Relaxed point defects in MgSc2Te4 (Fd-3m)

Each is one defect in a periodic cell, named by the atoms that it adds and removes. Nearby atoms may have rearranged, and its site needn't be the most stable one. Unless it was free, the lattice is the bulk crystal's, which may come from another functional.

One Te vacancy (Mg8Sc16Te31, charge +2), relaxed in r2SCAN+rVV10:
55
Lattice="0 0 12.054 0 -12.054 0 12.054 0 0" pbc="T T T"
Te 3.134 -12.04 0.014
Te 0.016 -8.916 0.014
Sc 0.003 -5.98 0
Te 9.118 -11.948 0.104
Te 6.206 -9.133 0.127
Te 2.926 -5.851 0.137
Te 0.105 -2.945 0.093
Mg 0.295 -11.751 0.302
Mg 7.478 -4.575 1.523
Te 6.206 -11.926 2.92
Te 9.212 -9.131 2.921
Te 0.138 -5.847 2.924
Te 2.928 -2.829 2.918
Sc 6.442 -9.063 2.989
Te 5.841 -6.22 3.045
Sc 3.001 -5.596 2.996
Te 0.015 -12.038 3.135
Te 9.111 -2.943 3.07
Sc 12.015 -2.901 3.053
Sc 9.154 -0.043 3.068
Mg 10.681 -7.463 4.588
Mg 4.596 -1.369 4.596
Te 5.841 -9.007 5.832
Te 3.052 -6.223 5.829
Sc 6.003 -6.058 5.994
Sc 9.023 -3.038 5.983
Te 11.964 -2.905 5.969
Te 9.149 -0.096 5.981
Sc 0.002 -12.051 6.071
Te 8.924 -5.971 6.08
Te 6.086 -3.14 6.073
Te 2.926 -11.916 6.202
Te 0.138 -9.126 6.204
Sc 3.001 -9.056 6.456
Mg 7.478 -10.528 7.477
Mg 1.526 -4.577 7.472
Te 6.086 -5.979 8.911
Te 8.896 -3.172 8.876
Sc 9.024 -6.066 9.013
Sc 5.998 -3.042 9.01
Te 0.104 -11.958 9.107
Te 9.112 -8.981 9.108
Te 11.964 -6.08 9.145
Te 3.08 -2.948 9.104
Te 5.983 -0.102 9.143
Te 2.928 -9.133 9.224
Sc 12.016 -8.997 9.15
Sc 3.066 -0.045 9.152
Mg 10.423 -1.622 10.429
Mg 4.597 -7.455 10.683
Te 5.983 -2.909 11.95
Sc 9.154 -8.984 12.008
Te 9.149 -6.07 11.955
Sc 3.066 -2.902 12.007
Sc 6.072 -0.003 12.049

One Sc vacancy (Mg8Sc15Te32, charge -3), relaxed in r2SCAN+rVV10:
55
Lattice="0 0 12.054 0 -12.054 0 12.054 0 0" pbc="T T T"
Sc 9.017 -9.02 -0.001
Te 8.963 -11.961 0.092
Te 6.11 -9.15 0.101
Te 2.905 -5.945 0.095
Te 0.092 -3.093 0.084
Mg 1.512 -10.545 1.507
Mg 7.479 -4.577 1.495
Te 6.11 -11.953 2.906
Te 8.989 -9.116 2.934
Te 0.099 -5.939 2.903
Te 2.936 -3.061 2.926
Sc 9.019 -12.051 3.034
Sc 0.002 -3.028 3.025
Te 3.093 -8.962 3.096
Sc 6.036 -8.961 3.092
Te 5.935 -6.113 3.087
Sc 3.091 -6.016 3.086
Te 9.122 -2.93 3.055
Te 11.962 -0.087 3.091
Mg 10.564 -7.475 4.576
Mg 4.573 -1.496 4.577
Te 5.938 -8.958 5.94
Te 3.081 -6.115 5.928
Te 11.953 -2.906 5.935
Te 9.148 -0.097 5.943
Sc 0.002 -12.052 6.026
Sc 3.094 -8.957 6.043
Sc 8.962 -3.086 6.009
Te 2.912 -11.948 6.109
Te 0.104 -9.143 6.114
Te 8.973 -5.928 6.111
Te 6.119 -3.094 6.105
Mg 7.474 -10.557 7.476
Mg 1.49 -4.577 7.473
Te 0.093 -11.967 8.96
Te 2.935 -9.122 8.996
Sc 0.001 -9.026 9.024
Sc 8.959 -6.04 8.954
Te 6.116 -5.944 8.953
Sc 6.019 -3.096 8.954
Te 8.962 -3.093 8.955
Sc 3.037 -0.001 9.019
Te 9.12 -8.995 9.12
Te 11.951 -6.116 9.141
Te 3.067 -2.937 9.113
Te 5.945 -0.105 9.144
Mg 10.542 -1.508 10.543
Mg 4.581 -7.472 10.56
Te 9.142 -6.11 11.945
Te 5.944 -2.912 11.945
Te 11.961 -8.961 11.965
Sc 12.051 -6.027 12.049
Sc 3.035 -3.036 12.048
Te 3.093 -0.094 11.96
Sc 6.028 -0.003 12.052

One interstitial Te atom (Mg8Sc16Te33, charge -2), loosely relaxed in r2SCAN+rVV10:
57
Lattice="0 0 12.054 0 -12.054 0 12.054 0 0" pbc="T T T"
Sc 8.987 -9.043 0.022
Te 8.959 -11.919 0.092
Te 6.085 -9.076 0.144
Sc 11.67 -5.948 0.079
Te 0.147 -3.073 0.089
Te 5.129 -5.43 0.6
Mg 1.544 -10.537 1.444
Mg 7.501 -4.443 1.585
Sc 3.282 -6.039 2.704
Te 6.146 -11.975 2.941
Te 2.969 -3.109 2.914
Sc 9.078 -12.038 3
Te 9.005 -9.145 2.967
Te 0.147 -5.936 2.952
Sc 0.05 -3.027 2.998
Sc 6.066 -9.061 3.127
Te 3.144 -8.964 3.081
Te 9.171 -2.91 3.118
Te 12.008 -0.08 3.095
Te 6.286 -6.253 3.474
Mg 10.574 -7.473 4.535
Mg 4.532 -1.509 4.519
Te 3.071 -6.107 5.822
Te 12.008 -2.931 5.945
Te 9.154 -0.091 5.935
Sc 2.989 -9.012 6.035
Te 5.896 -8.991 6.049
Sc 9.078 -3.027 6.044
Sc 0.022 -0.005 6.02
Te 2.927 -11.963 6.115
Te 0.067 -9.129 6.13
Te 6.145 -3.087 6.107
Sc 5.959 -6.045 6.192
Te 8.957 -5.934 6.16
Mg 7.576 -10.551 7.531
Mg 1.545 -4.581 7.543
Te 9.003 -3.059 8.938
Te 0.065 -11.948 8.95
Te 2.91 -9.104 8.974
Sc 8.984 -6.005 9.039
Te 6.082 -5.885 9.006
Sc 6.065 -2.9 9.02
Sc 2.989 -12.043 9.068
Te 5.896 -12.032 9.092
Sc 12.031 -9.002 9.076
Te 9.106 -8.939 9.143
Te 11.857 -6.085 9.099
Te 3.144 -2.939 9.111
Mg 10.574 -1.491 10.606
Mg 4.452 -7.43 10.656
Te 6.288 -2.552 11.828
Te 2.29 -6.195 11.867
Te 8.894 -6.139 11.941
Sc 5.959 -11.889 12.036
Te 11.862 -8.975 11.994
Sc 3.285 -3.322 12.037
Te 3.073 -0.201 11.972

One interstitial Te atom (Mg8Sc16Te33, charge -1, atomic moments summing to 0.6 μB), loosely relaxed in r2SCAN+rVV10:
57
Lattice="0 0 12.054 0 -12.054 0 12.054 0 0" pbc="T T T"
Sc 5.977 -11.901 0.007
Sc 8.991 -9.047 0.021
Te 8.968 -11.92 0.097
Sc 11.698 -5.948 0.078
Te 0.152 -3.078 0.097
Te 6.09 -9.071 0.151
Te 4.951 -5.472 0.594
Mg 1.536 -10.536 1.444
Mg 7.543 -4.428 1.594
Sc 3.209 -6.031 2.776
Te 0.151 -5.931 2.947
Te 2.958 -3.102 2.923
Te 6.151 -11.951 2.954
Sc 9.087 -12.025 3.011
Te 9.002 -9.125 2.959
Sc 0.047 -3.012 3.013
Te 3.153 -8.952 3.058
Sc 6.078 -9.04 3.111
Te 9.181 -2.893 3.134
Te 12.013 -0.07 3.1
Te 6.277 -6.168 3.429
Mg 10.578 -7.475 4.536
Mg 4.544 -1.505 4.522
Te 3.087 -6.108 5.847
Te 9.157 -0.081 5.945
Sc 2.991 -9.023 6
Te 5.908 -8.954 6.026
Te 12.014 -2.925 5.955
Sc 0.025 0 6.025
Te 2.937 -11.968 6.109
Te 0.071 -9.124 6.124
Te 6.152 -3.072 6.131
Sc 9.088 -3.015 6.057
Sc 5.976 -6.016 6.185
Te 8.968 -5.929 6.165
Mg 7.562 -10.551 7.526
Mg 1.535 -4.578 7.547
Te 2.893 -9.155 8.924
Te 0.07 -11.957 8.955
Sc 8.985 -6.003 9.037
Te 6.084 -5.874 9.015
Te 9 -3.066 8.956
Sc 6.075 -2.911 9.042
Te 5.907 -12.049 9.124
Sc 12.011 -9.019 9.062
Te 9.087 -8.935 9.144
Te 11.86 -6.093 9.115
Te 3.152 -2.961 9.126
Sc 2.991 -0.024 9.057
Mg 4.491 -7.565 10.52
Mg 10.58 -1.492 10.606
Te 2.344 -6.267 11.751
Te 6.262 -2.604 11.913
Te 11.87 -8.957 11.987
Te 8.91 -6.123 11.96
Sc 3.22 -3.262 12.049
Te 3.089 -0.183 11.97

One interstitial Sc atom (Mg8Sc17Te32, charge +3), relaxed in r2SCAN+rVV10:
57
Lattice="0 0 12.054 0 -12.054 0 12.054 0 0" pbc="T T T"
Sc 6.019 -12.012 0.004
Te 6.063 -8.997 0.038
Te 3.028 -5.987 0.026
Sc 5.975 -5.976 0.005
Sc 2.981 -2.975 0.004
Te 8.917 -11.956 0.11
Te 0.09 -3.119 0.107
Mg 1.497 -10.549 1.474
Mg 7.829 -4.28 1.769
Te 6.128 -11.937 2.902
Te 8.927 -9.029 2.898
Te 0.084 -5.911 2.892
Te 2.994 -3.112 2.905
Sc 6.022 -9.046 3.037
Te 3.117 -8.917 3.008
Sc 2.973 -6.015 3.038
Te 5.982 -6.044 2.983
Sc 9.078 -11.916 3.061
Sc 0.097 -2.961 3.058
Te 11.991 -0.045 3.099
Te 9.266 -2.743 3.272
Mg 10.551 -7.497 4.527
Mg 4.553 -1.501 4.522
Sc 2.965 -9.082 5.898
Te 5.915 -8.914 5.928
Te 3.121 -6.127 5.925
Sc 12.051 -12.05 6.025
Sc 6.017 -6.015 6.035
Te 11.993 -2.922 5.975
Te 9.123 -0.043 5.974
Te 2.926 -11.996 6.073
Te 0.05 -9.123 6.076
Te 8.916 -5.909 6.111
Te 6.128 -3.117 6.139
Sc 9.08 -2.957 6.155
Mg 7.493 -10.547 7.528
Mg 1.5 -4.544 7.527
Te 2.768 -9.286 8.779
Te 0.049 -11.996 8.951
Sc 11.936 -9.08 8.992
Sc 9.06 -6.024 8.998
Te 8.928 -3.122 9.044
Sc 6.024 -2.983 9.03
Sc 2.965 -0.116 8.988
Te 9.04 -8.926 9.146
Te 11.951 -6.127 9.148
Te 6.049 -5.985 9.068
Te 3.12 -3.008 9.156
Te 5.915 -0.092 9.159
Mg 4.254 -7.802 10.289
Mg 10.549 -1.493 10.579
Te 11.958 -8.918 11.943
Te 3.124 -0.087 11.942
Sc 9.068 -9.069 12.05
Te 9.001 -6.064 12.002
Sc 12.007 -6.018 12.048
Te 5.997 -3.029 12.037

One interstitial Sc atom (Mg8Sc17Te32, charge +2, atomic moments summing to 0.7 μB), relaxed in r2SCAN+rVV10:
57
Lattice="0 0 12.054 0 -12.054 0 12.054 0 0" pbc="T T T"
Sc 6.018 -12.033 0.003
Te 6.063 -9.045 0.043
Te 2.993 -5.978 0.04
Sc 6.001 -6.002 0.004
Sc 3.006 -2.996 0.002
Te 8.926 -11.951 0.102
Te 0.1 -3.112 0.101
Mg 1.494 -10.546 1.471
Mg 7.773 -4.302 1.73
Te 6.122 -11.934 2.91
Te 8.933 -9.039 2.905
Te 0.094 -5.917 2.901
Te 2.985 -3.107 2.911
Sc 9.066 -11.932 3.049
Sc 6.021 -9.029 3.017
Te 3.109 -8.925 3.021
Te 5.982 -6.058 3.028
Sc 3.001 -6.017 3.021
Sc 0.083 -2.97 3.046
Te 11.988 -0.046 3.1
Te 9.24 -2.77 3.241
Mg 10.55 -7.49 4.526
Mg 4.553 -1.498 4.523
Sc 2.976 -9.068 5.915
Te 5.918 -8.923 5.921
Te 3.11 -6.12 5.925
Sc 12.05 -12.047 6.026
Sc 6.016 -6.015 6.031
Te 11.988 -2.918 5.971
Te 9.122 -0.046 5.969
Te 2.923 -11.989 6.08
Te 0.053 -9.121 6.079
Te 8.923 -5.914 6.121
Te 6.121 -3.109 6.14
Sc 9.066 -2.967 6.137
Mg 7.488 -10.545 7.528
Mg 1.496 -4.544 7.528
Te 2.795 -9.259 8.808
Te 0.052 -11.991 8.951
Sc 11.952 -9.068 9.002
Te 6.059 -5.977 9.026
Sc 9.039 -6.021 9.021
Te 8.934 -3.112 9.032
Sc 6.022 -3.004 9.047
Sc 2.976 -0.1 9.002
Te 9.051 -8.931 9.14
Te 11.944 -6.122 9.142
Te 3.11 -2.996 9.148
Te 5.919 -0.097 9.149
Mg 4.289 -7.756 10.324
Mg 10.551 -1.494 10.582
Te 11.946 -8.925 11.947
Te 9.042 -6.07 12.003
Sc 12.031 -6.018 12.049
Te 5.987 -2.988 12.019
Te 3.113 -0.092 11.951
Sc 9.043 -9.051 12.05

Te in place of one Mg atom (Mg7Sc16Te33, charge +2), relaxed in r2SCAN+rVV10:
56
Lattice="0 0 12.054 0 -12.054 0 12.054 0 0" pbc="T T T"
Sc 6.155 -12.036 0.015
Sc 2.996 -3.144 0.015
Te 9.018 -11.958 0.095
Te 6.07 -9.129 0.108
Te 2.918 -6.009 0.096
Te 0.086 -3.062 0.105
Te 1.525 -10.562 1.49
Mg 7.532 -4.515 1.501
Te 6.068 -11.943 2.921
Te 9.026 -9.152 2.901
Te 0.111 -6.014 2.9
Te 2.906 -3.055 2.921
Sc 6.151 -9.018 3.034
Sc 3.031 -5.929 3.019
Sc 12.034 -3.139 3.032
Sc 8.944 -0.016 3.019
Te 5.947 -6.108 3.106
Te 9.125 -2.932 3.106
Te 3.243 -8.86 3.19
Te 11.877 -0.231 3.189
Mg 10.529 -7.515 4.536
Mg 4.553 -1.538 4.533
Te 5.946 -8.947 5.944
Te 3.095 -6.119 5.933
Te 11.963 -2.931 5.94
Te 9.131 -0.081 5.934
Te 2.915 -11.957 6.041
Te 0.11 -9.151 6.036
Sc 6.03 -6.016 6.038
Sc 9.031 -3.016 6.038
Sc 3.03 -9.033 6.121
Te 8.95 -5.936 6.118
Te 6.113 -3.098 6.138
Sc 12.046 -0.015 6.117
Mg 7.531 -10.551 7.539
Mg 1.512 -4.516 7.536
Sc 2.995 -12.037 8.905
Sc 12.035 -9.021 8.912
Te 0.085 -11.948 8.989
Te 2.906 -9.13 8.995
Sc 9.031 -6.015 9.038
Te 6.113 -5.914 8.956
Te 8.929 -3.097 8.955
Te 9.125 -8.946 9.122
Te 11.963 -6.112 9.122
Sc 6.002 -2.987 9.065
Te 3.068 -2.893 9.158
Te 5.908 -0.056 9.158
Mg 4.552 -7.52 10.514
Mg 10.533 -1.537 10.516
Te 11.881 -8.862 11.822
Te 3.166 -0.153 11.896
Sc 8.946 -9.033 12.037
Te 9.136 -6.118 11.973
Sc 12.05 -5.933 12.037
Te 5.91 -2.894 11.997

Te in place of one Mg atom (Mg7Sc16Te33, charge +1, atomic moments summing to 0.6 μB), relaxed in r2SCAN+rVV10:
56
Lattice="0 0 12.054 0 -12.054 0 12.054 0 0" pbc="T T T"
Sc 6.008 0 -0.001
Te 8.944 -11.962 0.091
Te 6.081 -9.118 0.092
Te 2.922 -5.929 0.09
Te 0.076 -3.064 0.094
Mg 7.532 -4.521 1.483
Te 1.174 -10.204 1.842
Te 6.083 -11.96 2.934
Te 9.087 -9.187 2.862
Te 0.142 -6.069 2.867
Te 2.918 -3.065 2.931
Sc 6.22 -9.043 3.009
Sc 3.07 -5.937 3.012
Sc 0 -3.198 3.014
Sc 8.959 -0.059 3.014
Te 5.985 -6.126 3.104
Te 9.137 -2.973 3.103
Te 3.331 -8.859 3.194
Te 11.878 -0.309 3.199
Mg 10.538 -7.527 4.523
Mg 4.515 -1.502 4.551
Te 5.986 -8.95 5.927
Te 3.109 -6.115 5.938
Te 11.964 -2.966 5.932
Te 9.127 -0.098 5.942
Te 0.143 -9.184 5.98
Sc 6.033 -6.018 6.035
Sc 9.03 -3.022 6.035
Te 2.922 -11.964 6.126
Sc 3.07 -9.042 6.115
Te 8.955 -5.945 6.107
Te 6.112 -3.101 6.116
Sc -0.001 -0.055 6.115
Mg 7.531 -10.569 7.533
Mg 1.528 -4.52 7.531
Sc 0 -9.038 8.851
Te 0.076 -11.957 8.986
Te 2.918 -9.123 8.988
Sc 9.03 -6.017 9.03
Te 6.112 -5.935 8.951
Te 8.946 -3.101 8.952
Sc 6.018 -3.007 9.046
Te 9.138 -8.948 9.078
Te 11.963 -6.119 9.085
Te 3.09 -2.917 9.137
Te 5.931 -0.08 9.139
Sc 3.013 -0.003 9.063
Mg 4.515 -7.5 10.548
Mg 10.509 -1.503 10.547
Te 11.874 -8.851 11.741
Sc 8.956 -9.039 11.991
Te 9.126 -6.111 11.954
Sc 12.053 -5.935 11.997
Te 5.93 -2.915 11.973
Te 3.095 -0.079 11.976
Sc 3.013 -2.992 12.05

Te in place of one Sc atom (Mg8Sc15Te33, charge +1), relaxed in r2SCAN+rVV10:
56
Lattice="0 0 12.054 0 -12.054 0 12.054 0 0" pbc="T T T"
Sc 9.037 -9.043 0.002
Te 2.929 -5.946 0.036
Te 8.949 -11.959 0.09
Te 6.105 -9.128 0.05
Te 0.094 -3.104 0.082
Mg 1.479 -10.573 1.477
Mg 7.554 -4.487 1.554
Te 6.104 -11.998 2.923
Te 8.894 -9.125 2.925
Sc 2.922 -6.065 2.927
Te 0.034 -5.938 2.927
Te 2.91 -3.141 2.907
Sc 9.037 -12.048 3.006
Sc 5.977 -9.093 2.955
Te 5.86 -6.138 3.024
Sc 12.051 -3.001 2.999
Te 3.059 -8.984 3.065
Te 9.139 -2.909 3.137
Te 11.957 -0.086 3.102
Mg 10.485 -7.548 4.502
Mg 4.495 -1.556 4.482
Te 5.863 -9.023 5.912
Te 3.026 -6.179 5.87
Te 12.015 -2.929 5.937
Te 9.12 -0.041 5.944
Sc 2.923 -9.122 5.984
Te 6.025 -6.026 6.021
Sc 12.052 0.001 6.025
Te 2.931 -12.013 6.103
Te 0.032 -9.123 6.111
Te 6.186 -3.032 6.132
Sc 9.124 -2.932 6.062
Te 9.022 -5.875 6.176
Mg 1.565 -4.504 7.545
Mg 7.554 -10.496 7.564
Te 0.094 -11.967 8.947
Te 2.912 -9.143 8.909
Sc 12.052 -9.05 9.048
Te 6.186 -5.919 9.018
Te 8.988 -3.07 8.982
Sc 3.014 -0.005 9.042
Te 9.139 -8.912 9.141
Te 12.015 -6.112 9.121
Sc 9.125 -5.989 9.117
Sc 6.071 -2.963 9.088
Te 3.154 -2.928 9.123
Te 5.947 -0.056 9.122
Mg 4.495 -7.568 10.496
Mg 10.568 -1.481 10.57
Te 11.957 -8.948 11.964
Te 9.12 -6.105 12.007
Sc 3.014 -3.008 12.045
Te 5.947 -2.928 11.995
Te 3.103 -0.092 11.958
Sc 12.052 -6.026 12.051
Sc 6.026 -0.001 12.05

Mg in place of one Te atom (Mg9Sc16Te31, charge +2), relaxed in r2SCAN+rVV10:
56
Lattice="0 0 12.054 0 -12.054 0 12.054 0 0" pbc="T T T"
Te 3.148 -12.035 0.016
Sc 6.084 -12.047 0.003
Sc 9.16 -8.971 0.002
Sc 0.02 -5.947 0.004
Sc 3.109 -2.93 0
Te 9.146 -11.928 0.122
Te 6.214 -9.124 0.113
Te 0.089 -8.926 0.087
Te 2.934 -5.892 0.135
Te 0.136 -2.934 0.1
Mg 0.308 -11.806 0.246
Mg 7.522 -4.538 1.559
Mg 1.86 -9.196 2.838
Te 6.215 -11.935 2.927
Te 0.108 -5.863 2.937
Te 2.983 -3.001 2.934
Sc 6.302 -9.051 2.997
Te 9.123 -9.094 2.954
Sc 3.008 -5.858 3.039
Te 0.09 -11.962 3.125
Sc 9.161 -12.047 3.079
Te 5.897 -6.183 3.078
Sc 0.054 -2.902 3.063
Te 9.192 -2.895 3.069
Mg 10.603 -7.436 4.61
Mg 4.572 -1.411 4.56
Te 5.898 -8.975 5.865
Te 3.078 -6.134 5.916
Sc 6.007 -6.034 6.017
Sc 9.037 -3.006 5.986
Te 11.984 -2.891 5.967
Te 9.172 -0.072 5.988
Sc 0.021 -12.045 6.102
Te 8.925 -5.93 6.119
Te 6.109 -3.107 6.086
Te 2.935 -11.916 6.158
Te 0.108 -9.112 6.183
Sc 3.007 -9.012 6.191
Mg 7.523 -10.492 7.512
Mg 1.539 -4.512 7.537
Te 6.109 -5.963 8.942
Te 8.927 -3.165 8.883
Te 2.983 -9.115 9.049
Sc 9.037 -6.063 9.043
Sc 6.026 -3.03 9.019
Sc 3.109 -12.05 9.12
Te 0.137 -11.948 9.116
Sc 0.054 -8.986 9.145
Te 3.119 -2.908 9.141
Te 6.017 -0.087 9.149
Te 9.193 -8.98 9.155
Te 11.985 -6.082 9.158
Mg 10.43 -1.612 10.436
Mg 4.572 -7.489 10.638
Te 9.172 -6.062 11.977
Te 6.017 -2.901 11.962

Mg in place of one Te atom (Mg9Sc16Te31, charge +4), relaxed in r2SCAN+rVV10:
56
Lattice="0 0 12.054 0 -12.054 0 12.054 0 0" pbc="T T T"
Te 3.116 -12.006 0.048
Te 0.047 -8.924 0.038
Te 9.071 -11.958 0.101
Te 6.118 -9.166 0.133
Te 2.885 -5.91 0.148
Te 0.088 -2.979 0.088
Mg 0.238 -11.795 0.261
Mg 4.036 -8.003 1.441
Mg 7.456 -4.59 1.518
Te 6.216 -11.922 2.917
Te 9.351 -9.161 2.921
Te 0.143 -5.844 2.916
Te 2.892 -2.694 2.934
Te 5.748 -6.304 3.049
Te 0.01 -12.043 3.12
Sc 6.639 -9.132 3.119
Sc 2.928 -5.403 3.146
Te 9.077 -2.979 3.072
Sc 11.973 -2.892 3.051
Sc 9.166 -0.086 3.067
Mg 10.722 -7.437 4.63
Mg 4.621 -1.321 4.641
Te 5.841 -9.025 5.865
Te 3.035 -6.223 5.882
Sc 5.986 -6.071 6.049
Te 8.888 -5.987 6.047
Te 6.065 -3.169 6.048
Sc 9.013 -3.043 5.991
Te 11.946 -2.912 5.961
Te 9.141 -0.11 5.973
Sc 12.039 -0.013 6.065
Te 2.906 -11.933 6.234
Te 0.133 -9.145 6.215
Sc 2.986 -9.08 6.469
Mg 7.496 -10.558 7.494
Mg 1.495 -4.547 7.493
Te 6.137 -5.934 8.897
Te 8.874 -3.191 8.875
Sc 9.066 -6.078 8.976
Sc 5.983 -3.007 8.982
Te 0.084 -11.977 9.13
Sc 11.988 -9.029 9.142
Te 2.884 -9.177 9.24
Te 9.081 -8.995 9.155
Te 11.977 -6.109 9.155
Te 3.064 -2.981 9.166
Sc 3.034 -0.077 9.155
Te 5.952 -0.092 9.157
Mg 4.589 -7.431 10.447
Mg 10.389 -1.642 10.42
Te 9.079 -6.119 11.947
Te 5.934 -2.967 11.948
Sc 9.233 -9.01 12.036
Sc 11.94 -5.984 12.046
Sc 3.037 -2.82 12.05
Sc 6.052 -0.105 12.049

Mg in place of one Sc atom (Mg9Sc15Te32, charge -1), relaxed in r2SCAN+rVV10:
56
Lattice="0 0 12.054 0 -12.054 0 12.054 0 0" pbc="T T T"
Te 8.955 -11.962 0.088
Te 6.107 -9.137 0.078
Te 2.914 -5.946 0.079
Te 0.089 -3.095 0.087
Mg 1.5 -10.553 1.497
Mg 7.509 -4.546 1.52
Te 6.106 -11.971 2.913
Te 8.956 -9.121 2.927
Te 0.079 -5.942 2.914
Te 2.928 -3.091 2.924
Sc 9.029 -12.051 3.02
Sc 6.02 -9.026 3.022
Sc 3.021 -6.029 3.019
Sc 12.052 -3.019 3.017
Te 3.085 -8.964 3.084
Te 5.923 -6.121 3.093
Te 9.122 -2.926 3.089
Te 11.962 -0.089 3.095
Mg 10.533 -7.507 4.543
Mg 4.543 -1.519 4.544
Te 5.926 -8.958 5.929
Te 3.085 -6.126 5.921
Te 11.968 -2.919 5.941
Te 9.129 -0.084 5.942
Sc 3.021 -9.028 6.019
Mg 6.012 -6.03 6.027
Sc 9.027 -3.027 6.026
Sc 12.049 0 6.025
Te 2.915 -11.97 6.105
Te 0.08 -9.137 6.107
Te 8.957 -5.928 6.12
Te 6.122 -3.098 6.119
Mg 7.509 -10.531 7.507
Mg 1.518 -4.543 7.506
Te 0.091 -11.964 8.954
Te 2.929 -9.126 8.956
Sc 0 -9.033 9.031
Sc 9.028 -6.024 9.021
Te 6.122 -5.933 8.954
Te 8.967 -3.09 8.96
Sc 6.031 -3.029 9.022
Sc 3.023 0.001 9.029
Te 9.126 -8.96 9.123
Te 11.969 -6.109 9.13
Te 3.095 -2.929 9.12
Te 5.945 -0.085 9.129
Mg 4.541 -7.507 10.533
Mg 10.549 -1.5 10.55
Te 11.962 -8.953 11.962
Te 9.13 -6.108 11.963
Sc 12.048 -6.024 12.05
Te 5.945 -2.922 11.967
Te 3.097 -0.091 11.96
Sc 6.027 -0.002 12.048
Sc 9.03 -9.031 12.051
Sc 3.022 -3.021 12.05

Sc in place of one Te atom (Mg8Sc17Te31, charge +1, atomic moments summing to 1.4 μB), relaxed in r2SCAN+rVV10:
56
Lattice="0 0 12.054 0 -12.054 0 12.054 0 0" pbc="T T T"
Te 0.01 -9.013 0.036
Te 2.914 -5.951 0.04
Te 8.975 -11.996 0.053
Te 6.157 -9.178 0.061
Te 0.082 -3.151 0.061
Mg 7.543 -4.533 1.482
Mg 2.156 -10.339 1.717
Te 6.158 -11.987 2.87
Sc 6.124 -9.11 2.938
Te 8.989 -9.124 2.923
Te 0.079 -5.9 2.927
Sc 3.139 -5.684 2.875
Te 2.917 -2.869 2.866
Te 0.009 -12.014 3.037
Te 5.956 -6.2 3.038
Sc 0.008 -2.887 2.977
Sc 9.137 -0.015 2.969
Te 9.136 -2.923 3.066
Sc 1.619 -8.196 3.851
Mg 4.603 -1.452 4.535
Mg 10.435 -7.475 4.574
Te 5.959 -9.012 5.848
Te 3.022 -6.278 5.772
Te 11.968 -2.961 5.907
Te 9.125 -0.09 5.896
Sc 5.993 -6.079 5.971
Sc 9.036 -2.998 6.003
Sc 12.042 -0.055 5.955
Te 2.913 -12.01 6.097
Te 0.079 -9.122 6.148
Te 8.891 -5.926 6.125
Te 6.098 -3.164 6.061
Sc 3.139 -9.176 6.359
Mg 7.544 -10.568 7.516
Mg 1.518 -4.596 7.451
Te 0.084 -11.988 8.9
Te 6.098 -5.988 8.886
Te 8.957 -3.121 8.929
Sc 6.032 -3.052 8.997
Sc 3.011 -0.069 9.042
Te 9.141 -8.985 9.123
Te 11.973 -6.142 9.088
Sc 9.038 -6.047 9.053
Te 3.093 -2.989 9.062
Te 5.947 -0.127 9.072
Te 2.921 -9.182 9.174
Sc 0.011 -9.071 9.162
Mg 10.572 -1.53 10.519
Mg 4.602 -7.514 10.597
Te 5.945 -2.976 11.923
Te 3.115 -0.118 11.931
Sc 9.139 -9.08 12.032
Te 9.125 -6.153 11.961
Sc 12.042 -6.096 11.995
Sc 3.009 -3.007 11.98
Sc 6.049 -0.059 11.989

Sc in place of one Te atom (Mg8Sc17Te31, charge +3), loosely relaxed in r2SCAN+rVV10:
56
Lattice="0 0 12.054 0 -12.054 0 12.054 0 0" pbc="T T T"
Te 11.997 -9.074 0.019
Te 2.968 -0.064 0.005
Te 8.877 -11.968 0.054
Sc 2.798 -9.262 0.073
Te 0.081 -3.163 0.051
Te 5.863 -9.178 0.154
Te 2.867 -6.177 0.16
Mg 7.527 -4.523 1.527
Te 6.124 -11.966 2.904
Te 8.993 -9.103 2.902
Te 0.102 -5.935 2.912
Te 2.953 -3.049 2.889
Te 5.857 -6.206 3.009
Sc 12.052 -2.961 2.988
Sc 9.106 0 2.992
Te 12.035 -0.024 3.023
Sc 6.159 -9.095 3.061
Sc 2.976 -5.874 3.068
Te 9.148 -2.908 3.064
Mg 1.998 -10.021 3.332
Mg 10.575 -7.492 4.542
Mg 4.556 -1.467 4.546
Te 5.921 -8.954 5.921
Te 3.1 -6.14 5.923
Sc 6.056 -5.998 5.909
Te 11.993 -2.932 5.904
Te 9.114 -0.063 5.904
Sc 9.061 -2.994 6.007
Sc 12.006 -0.042 5.964
Te 2.927 -11.861 6.062
Te 0.199 -9.117 6.058
Te 8.963 -5.924 6.08
Te 6.129 -3.093 6.072
Sc 3.08 -8.977 6.342
Mg 7.539 -10.561 7.528
Mg 1.484 -4.521 7.518
Te 6.203 -5.866 8.804
Te 0.091 -11.965 8.902
Te 8.992 -3.061 8.939
Sc 9.11 -5.972 9.004
Sc 6.072 -2.959 8.997
Sc 11.984 -9.068 9.058
Te 9.113 -8.938 9.137
Te 12.016 -6.159 9.137
Te 3.113 -2.954 9.122
Sc 2.995 -0.075 9.062
Te 5.899 -0.049 9.129
Te 2.965 -9.097 9.219
Mg 4.79 -7.242 10.535
Mg 10.569 -1.469 10.556
Te 9.049 -6.183 11.947
Te 5.876 -2.995 11.942
Sc 9.079 -9.086 12.039
Sc 2.972 -2.998 12.028
Sc 5.97 -0.092 12.045
Sc 11.952 -6.065 12.05
